Relaxed structures: RbLiZnS2

Biaxial strain was applied to RbLiZnS2 in the (100) plane. Positive strain is tensile. Indices refer to the conventional cell of the ordered crystal (C2/c). The atoms and the rest of the lattice relaxed, so that the only stress is the imposed one.

RbLiZnS2 (C2/c), relaxed in OFR2 (VASP):
{"group": "C2/c", "cell": {"a": 7.493, "b": 11.016, "c": 6.3, "beta": 123.42}, "sites": [["Li", "4e", 0, 0.2428, 0.25], ["Rb", "4e", 0, 0.1252, 0.75], ["S", "8f", 0.1839, 0.3797, 0.6178], ["Zn", "4e", 0, 0.4962, 0.75]]}

RbLiZnS2 (C2/c), +1.5% biaxial strain in the (100) plane, relaxed in r2SCAN (our DFT code):
{"group": "C2/c", "cell": {"a": 7.481, "b": 11.344, "c": 6.422, "beta": 123.79}, "sites": [["Li", "4e", 0, 0.2437, 0.25], ["Rb", "4e", 0, 0.1261, 0.75], ["S", "8f", 0.1802, 0.3813, 0.6136], ["Zn", "4e", 0, 0.4963, 0.75]]}

RbLiZnS2 (C2/c), +1.5% biaxial strain in the (100) plane, relaxed in PBEsol (our DFT code):
{"group": "C2/c", "cell": {"a": 7.461, "b": 11.171, "c": 6.393, "beta": 124.08}, "sites": [["Li", "4e", 0, 0.2439, 0.25], ["Rb", "4e", 0, 0.1259, 0.75], ["S", "8f", 0.1815, 0.381, 0.6158], ["Zn", "4e", 0, 0.4964, 0.75]]}

RbLiZnS2 (C2/c), +1.5% biaxial strain in the (100) plane, relaxed in OFR2 (VASP):
{"group": "C2/c", "cell": {"a": 7.441, "b": 11.172, "c": 6.393, "beta": 124.23}, "sites": [["Li", "4e", 0, 0.2419, 0.25], ["Rb", "4e", 0, 0.126, 0.75], ["S", "8f", 0.1811, 0.3801, 0.6157], ["Zn", "4e", 0, 0.4966, 0.75]]}

RbLiZnS2 (C2/c), +3% biaxial strain in the (100) plane, relaxed in r2SCAN (our DFT code):
{"group": "C2/c", "cell": {"a": 7.429, "b": 11.512, "c": 6.517, "beta": 124.55}, "sites": [["Li", "4e", 0, 0.2436, 0.25], ["Rb", "4e", 0, 0.1268, 0.75], ["S", "8f", 0.1772, 0.3816, 0.6115], ["Zn", "4e", 0, 0.497, 0.75]]}

RbLiZnS2 (C2/c), +3% biaxial strain in the (100) plane, relaxed in PBEsol (our DFT code):
{"group": "C2/c", "cell": {"a": 7.406, "b": 11.336, "c": 6.487, "beta": 124.8}, "sites": [["Li", "4e", 0, 0.0059, 0.25], ["Rb", "4e", 0, 0.3765, 0.25], ["S", "8f", 0.1851, 0.1314, 0.1137], ["Zn", "4e", 0, 0.2529, 0.75]]}

RbLiZnS2 (C2/c), +3% biaxial strain in the (100) plane, relaxed in OFR2 (VASP):
{"group": "C2/c", "cell": {"a": 7.38, "b": 11.337, "c": 6.46, "beta": 124.57}, "sites": [["Li", "4e", 0, 0.0073, 0.25], ["Rb", "4e", 0, 0.3768, 0.25], ["S", "8f", 0.1854, 0.1305, 0.1136], ["Zn", "4e", 0, 0.2525, 0.75]]}

RbLiZnS2 (C2/c), +4.5% biaxial strain in the (100) plane, relaxed in r2SCAN (our DFT code):
{"group": "C2/c", "cell": {"a": 7.377, "b": 11.679, "c": 6.461, "beta": 123.38}, "sites": [["Li", "4e", 0, 0.0067, 0.25], ["Rb", "4e", 0, 0.3776, 0.25], ["S", "8f", 0.1853, 0.1319, 0.1091], ["Zn", "4e", 0, 0.2522, 0.75]]}

RbLiZnS2 (C2/c), +4.5% biaxial strain in the (100) plane, relaxed in PBEsol (our DFT code):
{"group": "C2/c", "cell": {"a": 7.351, "b": 11.501, "c": 6.41, "beta": 123.34}, "sites": [["Li", "4e", 0, 0.006, 0.25], ["Rb", "4e", 0, 0.3772, 0.25], ["S", "8f", 0.186, 0.1317, 0.1112], ["Zn", "4e", 0, 0.2521, 0.75]]}

RbLiZnS2 (C2/c), +4.5% biaxial strain in the (100) plane, other dimensions held, relaxed in r2SCAN (our DFT code):
{"group": "C2/c", "cell": {"a": 7.636, "b": 11.679, "c": 6.612, "beta": 124.23}, "sites": [["Li", "4e", 0, 0.2436, 0.25], ["Rb", "4e", 0, 0.1251, 0.75], ["S", "8f", 0.175, 0.3834, 0.6091], ["Zn", "4e", 0, 0.4961, 0.75]]}

RbLiZnS2 (C2/c), +4.5% biaxial strain in the (100) plane, other dimensions held, relaxed in PBEsol (our DFT code):
{"group": "C2/c", "cell": {"a": 7.618, "b": 11.501, "c": 6.582, "beta": 124.51}, "sites": [["Li", "4e", 0, 0.2437, 0.25], ["Rb", "4e", 0, 0.1247, 0.75], ["S", "8f", 0.1761, 0.3832, 0.611], ["Zn", "4e", 0, 0.4961, 0.75]]}

RbLiZnS2 (C2/c), +4.5% biaxial strain in the (100) plane, other dimensions held, relaxed in OFR2 (VASP):
{"group": "C2/c", "cell": {"a": 7.598, "b": 11.502, "c": 6.582, "beta": 124.6}, "sites": [["Li", "4e", 0, 0.2443, 0.25], ["Rb", "4e", 0, 0.1251, 0.75], ["S", "8f", 0.1768, 0.3826, 0.6117], ["Zn", "4e", 0, 0.4961, 0.75]]}
